Relaxed structures from a DFT study of CH4 adsorbed on Ru(10-15)

They can include metastable forms and reference structures, such as a clean host or a free molecule. Learned potentials proposed many of the starting structures, and made any amorphous part.

A slab (CH4Ru80), relaxed in rev-vdW-DF2 with the first 40 atoms held:
85
Lattice="12.5651 0 0 -1.1695 10.7792 0 0 0 25" pbc="T T F"
Ru 6.883 0.747 6
Ru 6.591 3.442 6
Ru 6.299 6.136 6
Ru 6.006 8.831 6
Ru 0.308 0.034 6.134
Ru 0.016 2.728 6.134
Ru -0.276 5.423 6.134
Ru -0.569 8.118 6.134
Ru 4.544 1.856 6.803
Ru 4.252 4.551 6.803
Ru 3.96 7.246 6.803
Ru 3.667 9.941 6.803
Ru 10.535 1.143 6.937
Ru 10.242 3.838 6.937
Ru 9.95 6.533 6.937
Ru 9.657 9.227 6.937
Ru 2.498 0.271 7.607
Ru 2.205 2.966 7.607
Ru 1.913 5.661 7.607
Ru 1.621 8.355 7.607
Ru 8.196 2.252 7.741
Ru 7.903 4.947 7.741
Ru 7.611 7.642 7.741
Ru 7.318 10.337 7.741
Ru 0.159 1.381 8.411
Ru -0.134 4.075 8.411
Ru -0.426 6.77 8.411
Ru -0.718 9.465 8.411
Ru 6.149 0.667 8.544
Ru 5.857 3.362 8.544
Ru 5.564 6.057 8.544
Ru 5.272 8.752 8.544
Ru 10.385 2.49 9.214
Ru 10.092 5.185 9.214
Ru 9.8 7.88 9.214
Ru 9.508 10.574 9.214
Ru 3.81 1.777 9.348
Ru 3.518 4.471 9.348
Ru 3.225 7.166 9.348
Ru 2.933 9.861 9.348
Ru 8.345 0.905 10.011
Ru 8.056 3.602 10.007
Ru 7.764 6.295 10.007
Ru 7.468 8.991 10.012
Ru 1.768 0.193 10.112
Ru 1.475 2.886 10.112
Ru 1.182 5.581 10.112
Ru 0.891 8.274 10.112
Ru 6 2.014 10.793
Ru 5.708 4.71 10.793
Ru 5.415 7.406 10.793
Ru 5.127 10.1 10.799
Ru 11.966 1.298 10.935
Ru 11.675 3.994 10.935
Ru 11.382 6.689 10.935
Ru 11.089 9.383 10.935
Ru 3.928 0.426 11.644
Ru 3.631 3.119 11.649
Ru 3.339 5.817 11.649
Ru 3.05 8.511 11.643
Ru 9.627 2.407 11.744
Ru 9.336 5.103 11.743
Ru 9.042 7.799 11.743
Ru 8.749 10.492 11.743
Ru 1.577 1.532 12.322
Ru 1.288 4.228 12.321
Ru 0.993 6.923 12.322
Ru 0.704 9.618 12.319
Ru 7.549 0.823 12.47
Ru 7.258 3.515 12.467
Ru 6.965 6.21 12.467
Ru 6.672 8.901 12.47
Ru 11.887 2.654 13.081
Ru 11.594 5.348 13.081
Ru 11.306 8.044 13.08
Ru 11.014 10.738 13.081
Ru 5.319 1.959 13.225
Ru 5.029 4.636 13.227
Ru 4.739 7.312 13.224
Ru 4.436 10.024 13.261
H 3.068 9.886 15.138
H 4.897 10.063 15.432
C 3.883 9.963 15.885
H 4.875 0.075 16.498
H 3.88 9.051 16.493

A slab (CH4Ru80), relaxed in rev-vdW-DF2 with the first 40 atoms held:
85
Lattice="12.5651 0 0 -1.1695 10.7792 0 0 0 25" pbc="T T F"
Ru 6.883 0.747 6
Ru 6.591 3.442 6
Ru 6.299 6.136 6
Ru 6.006 8.831 6
Ru 0.308 0.034 6.134
Ru 0.016 2.728 6.134
Ru -0.276 5.423 6.134
Ru -0.569 8.118 6.134
Ru 4.544 1.856 6.803
Ru 4.252 4.551 6.803
Ru 3.96 7.246 6.803
Ru 3.667 9.941 6.803
Ru 10.535 1.143 6.937
Ru 10.242 3.838 6.937
Ru 9.95 6.533 6.937
Ru 9.657 9.227 6.937
Ru 2.498 0.271 7.607
Ru 2.205 2.966 7.607
Ru 1.913 5.661 7.607
Ru 1.621 8.355 7.607
Ru 8.196 2.252 7.741
Ru 7.903 4.947 7.741
Ru 7.611 7.642 7.741
Ru 7.318 10.337 7.741
Ru 0.159 1.381 8.411
Ru -0.134 4.075 8.411
Ru -0.426 6.77 8.411
Ru -0.718 9.465 8.411
Ru 6.149 0.667 8.544
Ru 5.857 3.362 8.544
Ru 5.564 6.057 8.544
Ru 5.272 8.752 8.544
Ru 10.385 2.49 9.214
Ru 10.092 5.185 9.214
Ru 9.8 7.88 9.214
Ru 9.508 10.574 9.214
Ru 3.81 1.777 9.348
Ru 3.518 4.471 9.348
Ru 3.225 7.166 9.348
Ru 2.933 9.861 9.348
Ru 8.348 0.906 10.008
Ru 8.055 3.601 10.008
Ru 7.762 6.294 10.007
Ru 7.47 8.992 10.008
Ru 1.767 0.189 10.115
Ru 1.477 2.886 10.11
Ru 1.182 5.583 10.115
Ru 0.89 8.275 10.113
Ru 6.002 2.015 10.795
Ru 5.71 4.711 10.795
Ru 5.415 7.404 10.795
Ru 5.124 10.1 10.794
Ru 11.967 1.301 10.936
Ru 11.675 3.991 10.936
Ru 11.389 6.692 10.941
Ru 11.098 9.381 10.941
Ru 3.925 0.427 11.647
Ru 3.636 3.12 11.647
Ru 3.341 5.816 11.647
Ru 3.049 8.51 11.649
Ru 9.627 2.408 11.745
Ru 9.336 5.105 11.738
Ru 9.039 7.797 11.729
Ru 8.751 10.491 11.737
Ru 1.583 1.534 12.319
Ru 1.29 4.229 12.319
Ru 0.997 6.92 12.323
Ru 0.704 9.621 12.324
Ru 7.55 0.821 12.469
Ru 7.259 3.515 12.47
Ru 6.966 6.212 12.469
Ru 6.673 8.903 12.469
Ru 11.891 2.654 13.083
Ru 11.603 5.328 13.076
Ru 11.297 8.043 13.115
Ru 11.014 10.76 13.076
Ru 5.322 1.941 13.23
Ru 5.03 4.636 13.23
Ru 4.739 7.331 13.23
Ru 4.445 10.026 13.23
H 9.908 7.888 14.881
H -0.816 8.095 15.213
C 10.719 7.979 15.637
H 10.72 7.067 16.244
H 10.517 8.869 16.244

A slab (CH4Ru80), relaxed in rev-vdW-DF2 with the first 40 atoms held:
85
Lattice="12.5651 0 0 -1.1695 10.7792 0 0 0 25" pbc="T T F"
Ru 6.883 0.747 6
Ru 6.591 3.442 6
Ru 6.299 6.136 6
Ru 6.006 8.831 6
Ru 0.308 0.034 6.134
Ru 0.016 2.728 6.134
Ru -0.276 5.423 6.134
Ru -0.569 8.118 6.134
Ru 4.544 1.856 6.803
Ru 4.252 4.551 6.803
Ru 3.96 7.246 6.803
Ru 3.667 9.941 6.803
Ru 10.535 1.143 6.937
Ru 10.242 3.838 6.937
Ru 9.95 6.533 6.937
Ru 9.657 9.227 6.937
Ru 2.498 0.271 7.607
Ru 2.205 2.966 7.607
Ru 1.913 5.661 7.607
Ru 1.621 8.355 7.607
Ru 8.196 2.252 7.741
Ru 7.903 4.947 7.741
Ru 7.611 7.642 7.741
Ru 7.318 10.337 7.741
Ru 0.159 1.381 8.411
Ru -0.134 4.075 8.411
Ru -0.426 6.77 8.411
Ru -0.718 9.465 8.411
Ru 6.149 0.667 8.544
Ru 5.857 3.362 8.544
Ru 5.564 6.057 8.544
Ru 5.272 8.752 8.544
Ru 10.385 2.49 9.214
Ru 10.092 5.185 9.214
Ru 9.8 7.88 9.214
Ru 9.508 10.574 9.214
Ru 3.81 1.777 9.348
Ru 3.518 4.471 9.348
Ru 3.225 7.166 9.348
Ru 2.933 9.861 9.348
Ru 8.345 0.905 10.012
Ru 8.056 3.602 10.007
Ru 7.764 6.295 10.007
Ru 7.468 8.991 10.012
Ru 1.768 0.193 10.112
Ru 1.475 2.886 10.112
Ru 1.182 5.581 10.112
Ru 0.891 8.274 10.112
Ru 6 2.014 10.793
Ru 5.708 4.71 10.793
Ru 5.415 7.406 10.793
Ru 5.127 10.1 10.799
Ru 11.966 1.298 10.935
Ru 11.675 3.994 10.935
Ru 11.382 6.689 10.935
Ru 11.089 9.383 10.935
Ru 3.928 0.426 11.643
Ru 3.631 3.119 11.649
Ru 3.338 5.817 11.649
Ru 3.05 8.511 11.643
Ru 9.627 2.407 11.744
Ru 9.336 5.103 11.743
Ru 9.042 7.799 11.743
Ru 8.749 10.492 11.743
Ru 1.577 1.532 12.322
Ru 1.288 4.228 12.321
Ru 0.993 6.923 12.322
Ru 0.703 9.618 12.318
Ru 7.548 0.823 12.47
Ru 7.257 3.515 12.467
Ru 6.965 6.21 12.467
Ru 6.671 8.902 12.471
Ru 11.887 2.654 13.081
Ru 11.594 5.348 13.081
Ru 11.306 8.044 13.08
Ru 11.014 10.738 13.081
Ru 5.319 1.96 13.224
Ru 5.029 4.636 13.227
Ru 4.739 7.313 13.225
Ru 4.435 10.025 13.261
H 3.029 9.884 15.111
H 4.851 10.068 15.441
C 3.829 9.966 15.874
H 4.806 0.08 16.48
H 3.817 9.057 16.485

A slab (CH4Ru80), relaxed in rev-vdW-DF2 with the first 40 atoms held:
85
Lattice="12.5651 0 0 -1.1695 10.7792 0 0 0 25" pbc="T T F"
Ru 6.883 0.747 6
Ru 6.591 3.442 6
Ru 6.299 6.136 6
Ru 6.006 8.831 6
Ru 0.308 0.034 6.134
Ru 0.016 2.728 6.134
Ru -0.276 5.423 6.134
Ru -0.569 8.118 6.134
Ru 4.544 1.856 6.803
Ru 4.252 4.551 6.803
Ru 3.96 7.246 6.803
Ru 3.667 9.941 6.803
Ru 10.535 1.143 6.937
Ru 10.242 3.838 6.937
Ru 9.95 6.533 6.937
Ru 9.657 9.227 6.937
Ru 2.498 0.271 7.607
Ru 2.205 2.966 7.607
Ru 1.913 5.661 7.607
Ru 1.621 8.355 7.607
Ru 8.196 2.252 7.741
Ru 7.903 4.947 7.741
Ru 7.611 7.642 7.741
Ru 7.318 10.337 7.741
Ru 0.159 1.381 8.411
Ru -0.134 4.075 8.411
Ru -0.426 6.77 8.411
Ru -0.718 9.465 8.411
Ru 6.149 0.667 8.544
Ru 5.857 3.362 8.544
Ru 5.564 6.057 8.544
Ru 5.272 8.752 8.544
Ru 10.385 2.49 9.214
Ru 10.092 5.185 9.214
Ru 9.8 7.88 9.214
Ru 9.508 10.574 9.214
Ru 3.81 1.777 9.348
Ru 3.518 4.471 9.348
Ru 3.225 7.166 9.348
Ru 2.933 9.861 9.348
Ru 8.345 0.905 10.012
Ru 8.056 3.602 10.007
Ru 7.764 6.295 10.007
Ru 7.468 8.991 10.012
Ru 1.768 0.193 10.112
Ru 1.475 2.886 10.112
Ru 1.182 5.581 10.112
Ru 0.891 8.274 10.112
Ru 6 2.014 10.793
Ru 5.708 4.71 10.793
Ru 5.415 7.406 10.793
Ru 5.127 10.1 10.799
Ru 11.966 1.298 10.935
Ru 11.675 3.994 10.935
Ru 11.382 6.689 10.935
Ru 11.089 9.383 10.935
Ru 3.928 0.426 11.643
Ru 3.631 3.118 11.649
Ru 3.338 5.817 11.649
Ru 3.05 8.511 11.643
Ru 9.627 2.407 11.744
Ru 9.336 5.103 11.743
Ru 9.042 7.799 11.743
Ru 8.749 10.492 11.743
Ru 1.577 1.532 12.322
Ru 1.288 4.228 12.321
Ru 0.993 6.923 12.322
Ru 0.703 9.618 12.319
Ru 7.548 0.823 12.47
Ru 7.257 3.515 12.467
Ru 6.965 6.21 12.467
Ru 6.672 8.901 12.471
Ru 11.887 2.654 13.081
Ru 11.594 5.348 13.081
Ru 11.306 8.044 13.08
Ru 11.013 10.738 13.081
Ru 5.319 1.959 13.224
Ru 5.029 4.636 13.227
Ru 4.739 7.312 13.225
Ru 4.435 10.025 13.261
H 3.061 9.851 15.137
H 4.882 10.093 15.433
C 3.871 9.963 15.884
H 4.832 0.075 16.489
H 3.898 9.058 16.502

A slab (CH4Ru80), relaxed in rev-vdW-DF2 with the first 40 atoms held:
85
Lattice="12.5651 0 0 -1.1695 10.7792 0 0 0 25" pbc="T T F"
Ru 6.883 0.747 6
Ru 6.591 3.442 6
Ru 6.299 6.136 6
Ru 6.006 8.831 6
Ru 0.308 0.034 6.134
Ru 0.016 2.728 6.134
Ru -0.276 5.423 6.134
Ru -0.569 8.118 6.134
Ru 4.544 1.856 6.803
Ru 4.252 4.551 6.803
Ru 3.96 7.246 6.803
Ru 3.667 9.941 6.803
Ru 10.535 1.143 6.937
Ru 10.242 3.838 6.937
Ru 9.95 6.533 6.937
Ru 9.657 9.227 6.937
Ru 2.498 0.271 7.607
Ru 2.205 2.966 7.607
Ru 1.913 5.661 7.607
Ru 1.621 8.355 7.607
Ru 8.196 2.252 7.741
Ru 7.903 4.947 7.741
Ru 7.611 7.642 7.741
Ru 7.318 10.337 7.741
Ru 0.159 1.381 8.411
Ru -0.134 4.075 8.411
Ru -0.426 6.77 8.411
Ru -0.718 9.465 8.411
Ru 6.149 0.667 8.544
Ru 5.857 3.362 8.544
Ru 5.564 6.057 8.544
Ru 5.272 8.752 8.544
Ru 10.385 2.49 9.214
Ru 10.092 5.185 9.214
Ru 9.8 7.88 9.214
Ru 9.508 10.574 9.214
Ru 3.81 1.777 9.348
Ru 3.518 4.471 9.348
Ru 3.225 7.166 9.348
Ru 2.933 9.861 9.348
Ru 8.349 0.905 10.007
Ru 8.053 3.601 10.012
Ru 7.761 6.295 10.011
Ru 7.472 8.991 10.007
Ru 1.767 0.191 10.112
Ru 1.476 2.885 10.112
Ru 1.183 5.582 10.112
Ru 0.89 8.276 10.112
Ru 6 2.017 10.793
Ru 5.711 4.71 10.799
Ru 5.415 7.403 10.793
Ru 5.124 10.1 10.793
Ru 11.967 1.299 10.935
Ru 11.674 3.994 10.935
Ru 11.381 6.688 10.935
Ru 11.09 9.383 10.935
Ru 3.923 0.428 11.649
Ru 3.635 3.121 11.643
Ru 3.343 5.816 11.643
Ru 3.046 8.508 11.649
Ru 9.627 2.409 11.743
Ru 9.334 5.103 11.743
Ru 9.043 7.797 11.744
Ru 8.752 10.493 11.743
Ru 1.578 1.534 12.322
Ru 1.288 4.229 12.319
Ru 0.992 6.922 12.322
Ru 0.703 9.618 12.321
Ru 7.55 0.821 12.467
Ru 7.257 3.512 12.47
Ru 6.964 6.213 12.47
Ru 6.673 8.905 12.467
Ru 11.89 2.655 13.08
Ru 11.598 5.348 13.081
Ru 11.302 8.043 13.081
Ru 11.009 10.738 13.081
Ru 5.324 1.923 13.224
Ru 4.735 7.349 13.225
Ru 4.444 10.025 13.227
Ru 5.02 4.635 13.261
H 3.643 4.494 15.133
H 5.47 4.69 15.427
C 4.457 4.579 15.88
H 4.465 3.667 16.488
H 4.271 5.467 16.494
